Relaxed structures: Fm-3m ZrO2(111) on R-3m SnSb2Te4(0001)

4 cells of ZrO2(111) on 3 of SnSb2Te4(0001), with [1-10] along [10-10]; the film is strained by +4.5% and +4.5% in the plane and −4.3% along its normal. The learned potential PET-MAD placed the film on the substrate, for up to three pairs of terminations. DFT then relaxed up to 6 Å on each side of the interface, with the rest of the substrate held and the rest of the film rigid, and the same atoms of each slab alone.

The strained slab of Fm-3m ZrO2(111) alone (56 O and 28 Zr atoms), relaxed in r2SCAN+rVV10:
84
Lattice="0 7.5049 0 -6.4994 -3.7524 0 0 0 32" pbc="T T F"
O -0.478 1.767 6.732
O -2.81 -0.697 7.013
O -3.363 3.139 7.135
O -0.251 5.027 7.194
Zr -2.341 4.942 7.637
Zr -2.154 1.139 7.749
Zr -5.887 -0.687 7.834
Zr -5.345 2.896 7.925
O -4.45 1.045 8.347
O -4.734 -2.506 8.361
O -0.74 -0.171 8.626
O -1.229 3.123 8.666
O -2.405 5.289 9.607
O -2.403 1.2 9.949
O -5.481 -0.658 9.988
O -5.194 2.95 9.969
Zr -4.423 1.058 10.541
Zr -4.348 4.951 10.528
Zr -1.233 -0.666 10.594
Zr -1.14 2.974 10.696
O -0.098 1.175 11.222
O -0.229 4.969 11.214
O -3.294 -0.711 11.318
O -3.133 3.337 11.293
O -4.397 -2.528 12.745
O -1.148 -0.651 12.745
O -4.397 1.225 12.745
O -1.148 3.101 12.745
Zr -3.313 -0.65 13.411
Zr -0.064 1.226 13.411
Zr -3.313 3.103 13.411
Zr -0.064 4.979 13.411
O -5.481 -0.652 14.078
O -2.231 1.224 14.078
O -5.481 3.1 14.078
O -2.231 4.977 14.078
O -3.314 -0.651 15.551
O -0.064 1.225 15.551
O -3.314 3.101 15.551
O -0.064 4.977 15.551
Zr -5.48 -0.65 16.218
Zr -2.23 1.226 16.218
Zr -5.48 3.103 16.218
Zr -2.23 4.979 16.218
O -4.397 -2.528 16.884
O -1.148 -0.652 16.884
O -4.397 1.224 16.884
O -1.148 3.1 16.884
O -5.481 -0.651 18.358
O -2.231 1.225 18.358
O -5.481 3.101 18.358
O -2.231 4.977 18.358
Zr -4.396 -2.526 19.024
Zr -1.147 -0.65 19.024
Zr -4.396 1.226 19.024
Zr -1.147 3.103 19.024
O -3.314 -0.652 19.691
O -0.064 1.224 19.691
O -3.314 3.1 19.691
O -0.064 4.977 19.691
O -4.397 -2.53 21.172
O -1.148 -0.653 21.172
O -4.397 1.223 21.172
O -1.148 3.099 21.172
Zr -3.326 -0.649 21.835
Zr -0.077 1.227 21.835
Zr -3.326 3.103 21.835
Zr -0.077 4.98 21.835
O -5.481 -0.653 22.515
O -2.231 1.223 22.515
O -5.481 3.099 22.515
O -2.231 4.976 22.515
O -3.315 -0.652 23.917
O -0.065 1.224 23.917
O -3.315 3.101 23.917
O -0.065 4.977 23.917
Zr -5.487 -0.661 24.587
Zr -2.238 1.215 24.587
Zr -5.487 3.091 24.587
Zr -2.238 4.968 24.587
O -4.397 -2.526 25.286
O -1.147 -0.65 25.286
O -4.397 1.226 25.286
O -1.147 3.102 25.286
